Relaxed structures from a DFT study of Ru(dmbd)(CO) adsorbed on Ru(10-15)

They can include metastable forms and reference structures, such as a clean host or a free molecule. Learned potentials proposed many of the starting structures, and made any amorphous part.

A slab (C7H10ORu81), relaxed in rev-vdW-DF2 with the first 40 atoms held:
99
Lattice="12.5651 0 0 -1.1695 10.7792 0 0 0 25" pbc="T T F"
Ru 6.883 0.747 6
Ru 6.591 3.442 6
Ru 6.299 6.136 6
Ru 6.006 8.831 6
Ru 0.308 0.034 6.134
Ru 0.016 2.728 6.134
Ru -0.276 5.423 6.134
Ru -0.569 8.118 6.134
Ru 4.544 1.856 6.803
Ru 4.252 4.551 6.803
Ru 3.96 7.246 6.803
Ru 3.667 9.941 6.803
Ru 10.535 1.143 6.937
Ru 10.242 3.838 6.937
Ru 9.95 6.533 6.937
Ru 9.657 9.227 6.937
Ru 2.498 0.271 7.607
Ru 2.205 2.966 7.607
Ru 1.913 5.661 7.607
Ru 1.621 8.355 7.607
Ru 8.196 2.252 7.741
Ru 7.903 4.947 7.741
Ru 7.611 7.642 7.741
Ru 7.318 10.337 7.741
Ru 0.159 1.381 8.411
Ru -0.134 4.075 8.411
Ru -0.426 6.77 8.411
Ru -0.718 9.465 8.411
Ru 6.149 0.667 8.544
Ru 5.857 3.362 8.544
Ru 5.564 6.057 8.544
Ru 5.272 8.752 8.544
Ru 10.385 2.49 9.214
Ru 10.092 5.185 9.214
Ru 9.8 7.88 9.214
Ru 9.508 10.574 9.214
Ru 3.81 1.777 9.348
Ru 3.518 4.471 9.348
Ru 3.225 7.166 9.348
Ru 2.933 9.861 9.348
Ru 8.339 0.905 10.006
Ru 8.044 3.6 9.993
Ru 7.751 6.292 10
Ru 7.472 8.991 10.008
Ru 1.772 0.187 10.118
Ru 1.471 2.889 10.128
Ru 1.179 5.577 10.122
Ru 0.891 8.277 10.112
Ru 6.003 2.021 10.799
Ru 5.713 4.704 10.802
Ru 5.415 7.411 10.802
Ru 5.126 10.093 10.802
Ru 11.973 1.306 10.941
Ru 11.689 3.996 10.942
Ru 11.406 6.691 10.946
Ru 11.091 9.383 10.943
Ru 3.625 3.121 11.637
Ru 3.053 8.515 11.642
Ru 3.928 0.43 11.651
Ru 9.645 2.341 11.75
Ru 9.341 5.177 11.738
Ru 3.348 5.808 11.652
Ru 9.04 7.786 11.71
Ru 8.742 10.5 11.73
Ru 1.594 1.516 12.332
Ru 1.282 4.226 12.335
Ru 1.06 6.939 12.308
Ru 0.7 9.625 12.319
Ru 7.535 0.792 12.479
Ru 6.945 6.233 12.48
Ru 6.68 8.904 12.471
Ru 7.257 3.507 12.61
Ru 11.857 2.633 13.099
Ru 11.355 8.058 13.142
Ru 11.002 10.762 13.086
Ru 5.272 1.909 13.24
Ru 4.98 4.657 13.238
Ru 11.588 5.374 13.182
Ru 4.722 7.334 13.232
Ru 4.429 10.018 13.233
Ru 9.571 3.796 13.785
C 7.736 3.498 14.604
C 10.594 8.198 15.14
H 9.656 7.634 15.159
C 10.848 5.222 15.278
H 1.625 5.93 15.313
C -0.556 6.089 15.288
C -0.702 7.556 15.299
H 1.408 8.14 15.352
H 9.877 5.698 15.472
H 10.494 9.221 15.521
O 7.253 3.384 15.685
H 0.768 4.418 15.659
H 0.263 9.448 15.7
H 10.996 4.274 15.82
C 0.741 5.506 15.811
C 0.45 8.374 15.84
H 0.836 5.707 16.894
H 0.572 8.184 16.923

A slab (C7H10ORu81), relaxed in rev-vdW-DF2 with the first 40 atoms held:
99
Lattice="12.5651 0 0 -1.1695 10.7792 0 0 0 25" pbc="T T F"
Ru 6.883 0.747 6
Ru 6.591 3.442 6
Ru 6.299 6.136 6
Ru 6.006 8.831 6
Ru 0.308 0.034 6.134
Ru 0.016 2.728 6.134
Ru -0.276 5.423 6.134
Ru -0.569 8.118 6.134
Ru 4.544 1.856 6.803
Ru 4.252 4.551 6.803
Ru 3.96 7.246 6.803
Ru 3.667 9.941 6.803
Ru 10.535 1.143 6.937
Ru 10.242 3.838 6.937
Ru 9.95 6.533 6.937
Ru 9.657 9.227 6.937
Ru 2.498 0.271 7.607
Ru 2.205 2.966 7.607
Ru 1.913 5.661 7.607
Ru 1.621 8.355 7.607
Ru 8.196 2.252 7.741
Ru 7.903 4.947 7.741
Ru 7.611 7.642 7.741
Ru 7.318 10.337 7.741
Ru 0.159 1.381 8.411
Ru -0.134 4.075 8.411
Ru -0.426 6.77 8.411
Ru -0.718 9.465 8.411
Ru 6.149 0.667 8.544
Ru 5.857 3.362 8.544
Ru 5.564 6.057 8.544
Ru 5.272 8.752 8.544
Ru 10.385 2.49 9.214
Ru 10.092 5.185 9.214
Ru 9.8 7.88 9.214
Ru 9.508 10.574 9.214
Ru 3.81 1.777 9.348
Ru 3.518 4.471 9.348
Ru 3.225 7.166 9.348
Ru 2.933 9.861 9.348
Ru 8.336 0.908 9.989
Ru 8.048 3.601 10.007
Ru 7.764 6.295 10.009
Ru 7.465 8.99 10.007
Ru 1.757 0.196 10.123
Ru 1.469 2.882 10.126
Ru 1.187 5.583 10.116
Ru 0.895 8.277 10.113
Ru 6.001 2.015 10.794
Ru 5.71 4.717 10.801
Ru 5.419 7.4 10.802
Ru 5.126 10.101 10.796
Ru 11.976 1.302 10.942
Ru 11.381 6.682 10.941
Ru 11.682 3.995 10.96
Ru 11.097 9.377 10.95
Ru 3.922 0.427 11.632
Ru 3.344 5.817 11.639
Ru 9.63 2.477 11.741
Ru 3.631 3.117 11.656
Ru 9.329 5.104 11.738
Ru 9.037 7.799 11.728
Ru 3.055 8.512 11.651
Ru 8.759 10.433 11.726
Ru 1.594 1.532 12.319
Ru 1.311 4.256 12.323
Ru 0.987 6.927 12.321
Ru 0.744 9.607 12.309
Ru 7.242 3.54 12.477
Ru 6.968 6.212 12.475
Ru 6.66 8.877 12.481
Ru 7.546 0.822 12.583
Ru 11.864 2.66 13.132
Ru 11.628 5.376 13.087
Ru 11.345 8.038 13.126
Ru 5.265 1.964 13.235
Ru 5.01 4.64 13.232
Ru 4.722 7.322 13.233
Ru 4.396 9.995 13.236
Ru 10.977 10.704 13.162
Ru 9.802 1.04 13.832
C 7.92 0.851 14.584
H 0.321 2.86 14.861
C 10.966 9.379 15.001
H 1.986 1.039 15.247
H 0.973 10.057 15.195
C -1.081 10.722 15.243
H -0.867 8.577 15.265
H 9.944 9.136 15.307
C 11.727 1.041 15.521
C 1.545 0.101 15.618
O 7.34 0.794 15.623
C 12.29 2.425 15.732
C 10.361 0.851 15.89
H 11.512 3.139 16.026
H 8.86 10.634 16.203
H 9.876 1.663 16.441
H 0.507 2.421 16.512
H 1.663 0.077 16.718

A slab (C7H10ORu81), relaxed in rev-vdW-DF2 with the first 40 atoms held:
99
Lattice="12.5651 0 0 -1.1695 10.7792 0 0 0 25" pbc="T T F"
Ru 6.883 0.747 6
Ru 6.591 3.442 6
Ru 6.299 6.136 6
Ru 6.006 8.831 6
Ru 0.308 0.034 6.134
Ru 0.016 2.728 6.134
Ru -0.276 5.423 6.134
Ru -0.569 8.118 6.134
Ru 4.544 1.856 6.803
Ru 4.252 4.551 6.803
Ru 3.96 7.246 6.803
Ru 3.667 9.941 6.803
Ru 10.535 1.143 6.937
Ru 10.242 3.838 6.937
Ru 9.95 6.533 6.937
Ru 9.657 9.227 6.937
Ru 2.498 0.271 7.607
Ru 2.205 2.966 7.607
Ru 1.913 5.661 7.607
Ru 1.621 8.355 7.607
Ru 8.196 2.252 7.741
Ru 7.903 4.947 7.741
Ru 7.611 7.642 7.741
Ru 7.318 10.337 7.741
Ru 0.159 1.381 8.411
Ru -0.134 4.075 8.411
Ru -0.426 6.77 8.411
Ru -0.718 9.465 8.411
Ru 6.149 0.667 8.544
Ru 5.857 3.362 8.544
Ru 5.564 6.057 8.544
Ru 5.272 8.752 8.544
Ru 10.385 2.49 9.214
Ru 10.092 5.185 9.214
Ru 9.8 7.88 9.214
Ru 9.508 10.574 9.214
Ru 3.81 1.777 9.348
Ru 3.518 4.471 9.348
Ru 3.225 7.166 9.348
Ru 2.933 9.861 9.348
Ru 8.332 0.905 9.985
Ru 8.051 3.603 10.008
Ru 7.763 6.296 10.007
Ru 7.463 8.99 10.007
Ru 1.765 0.196 10.128
Ru 1.472 2.883 10.127
Ru 1.186 5.582 10.116
Ru 0.894 8.277 10.112
Ru 6.003 2.011 10.798
Ru 5.706 4.718 10.802
Ru 5.419 7.402 10.8
Ru 5.126 10.103 10.797
Ru 11.979 1.29 10.907
Ru 11.378 6.694 10.944
Ru 11.092 9.377 10.938
Ru 11.68 3.981 10.951
Ru 3.915 0.431 11.637
Ru 3.341 5.82 11.641
Ru 3.052 8.513 11.648
Ru 9.626 2.481 11.733
Ru 3.637 3.118 11.657
Ru 9.331 5.106 11.733
Ru 9.036 7.799 11.74
Ru 8.761 10.434 11.741
Ru 1.312 4.281 12.315
Ru 0.978 6.925 12.321
Ru 0.731 9.581 12.32
Ru 1.586 1.532 12.351
Ru 7.242 3.545 12.476
Ru 6.969 6.214 12.473
Ru 6.662 8.881 12.48
Ru 7.552 0.818 12.584
Ru 11.602 5.372 13.086
Ru 11.315 8.057 13.087
Ru 10.97 10.707 13.117
Ru 5.274 1.964 13.24
Ru 11.847 2.672 13.18
Ru 5.013 4.642 13.231
Ru 4.722 7.324 13.231
Ru 4.393 9.999 13.235
Ru 9.815 1.081 13.827
C 7.943 0.981 14.59
C 0.66 1.462 14.585
H 1.774 1.507 14.593
H 0.357 0.451 14.984
H 1.818 3.825 15.117
C 0.016 2.635 15.184
H 10.752 4.689 15.453
O 7.353 1.032 15.625
C 11.185 2.541 15.565
C 0.902 3.73 15.723
H 0.41 4.713 15.737
C 10.537 1.28 15.841
H 9.383 3.67 15.944
C 10.472 3.789 16.032
H 11.176 0.416 16.06
H 9.667 1.34 16.501
H 1.204 3.488 16.76
H 10.709 3.987 17.092

A slab (C7H10ORu81), relaxed in rev-vdW-DF2 with the first 40 atoms held:
99
Lattice="12.5651 0 0 -1.1695 10.7792 0 0 0 25" pbc="T T F"
Ru 6.883 0.747 6
Ru 6.591 3.442 6
Ru 6.299 6.136 6
Ru 6.006 8.831 6
Ru 0.308 0.034 6.134
Ru 0.016 2.728 6.134
Ru -0.276 5.423 6.134
Ru -0.569 8.118 6.134
Ru 4.544 1.856 6.803
Ru 4.252 4.551 6.803
Ru 3.96 7.246 6.803
Ru 3.667 9.941 6.803
Ru 10.535 1.143 6.937
Ru 10.242 3.838 6.937
Ru 9.95 6.533 6.937
Ru 9.657 9.227 6.937
Ru 2.498 0.271 7.607
Ru 2.205 2.966 7.607
Ru 1.913 5.661 7.607
Ru 1.621 8.355 7.607
Ru 8.196 2.252 7.741
Ru 7.903 4.947 7.741
Ru 7.611 7.642 7.741
Ru 7.318 10.337 7.741
Ru 0.159 1.381 8.411
Ru -0.134 4.075 8.411
Ru -0.426 6.77 8.411
Ru -0.718 9.465 8.411
Ru 6.149 0.667 8.544
Ru 5.857 3.362 8.544
Ru 5.564 6.057 8.544
Ru 5.272 8.752 8.544
Ru 10.385 2.49 9.214
Ru 10.092 5.185 9.214
Ru 9.8 7.88 9.214
Ru 9.508 10.574 9.214
Ru 3.81 1.777 9.348
Ru 3.518 4.471 9.348
Ru 3.225 7.166 9.348
Ru 2.933 9.861 9.348
Ru 8.337 0.905 10.004
Ru 8.043 3.599 9.993
Ru 7.75 6.299 9.999
Ru 7.472 8.989 10.009
Ru 1.772 0.189 10.116
Ru 1.471 2.886 10.121
Ru 1.181 5.578 10.124
Ru 0.892 8.274 10.118
Ru 6 2.017 10.799
Ru 5.71 4.705 10.796
Ru 5.414 7.41 10.803
Ru 5.126 10.093 10.801
Ru 11.693 4.003 10.924
Ru 11.084 9.384 10.948
Ru 11.976 1.308 10.954
Ru 11.391 6.68 10.952
Ru 3.932 0.428 11.65
Ru 3.634 3.118 11.63
Ru 3.047 8.51 11.643
Ru 9.648 2.328 11.737
Ru 9.327 5.179 11.724
Ru 3.345 5.815 11.654
Ru 9.042 7.78 11.731
Ru 8.741 10.506 11.732
Ru 1.615 1.502 12.316
Ru 1.309 4.229 12.313
Ru 1.021 6.952 12.32
Ru 0.69 9.615 12.323
Ru 7.537 0.79 12.479
Ru 6.948 6.237 12.475
Ru 6.677 8.905 12.474
Ru 7.24 3.507 12.597
Ru 11.315 8.05 13.093
Ru 11.021 10.735 13.093
Ru 5.275 1.911 13.241
Ru 11.916 2.637 13.177
Ru 4.975 4.657 13.235
Ru 11.605 5.332 13.182
Ru 4.718 7.335 13.235
Ru 4.427 10.016 13.232
Ru 9.526 3.793 13.762
C 7.7 3.58 14.603
H 2.291 3.645 14.937
C 0.136 3.34 15.223
C 10.899 5.126 15.219
H 1.813 1.974 15.288
C 11.76 2.264 15.313
C -0.274 4.762 15.278
H 1.678 5.75 15.344
C 1.587 3.026 15.516
H 12.17 1.288 15.605
H 10.137 4.364 15.576
H 10.604 6.104 15.614
H 10.742 2.413 15.695
O 7.18 3.523 15.672
H 0.306 6.783 15.78
C 0.704 5.762 15.855
H 1.797 3.197 16.588
H 0.883 5.538 16.924
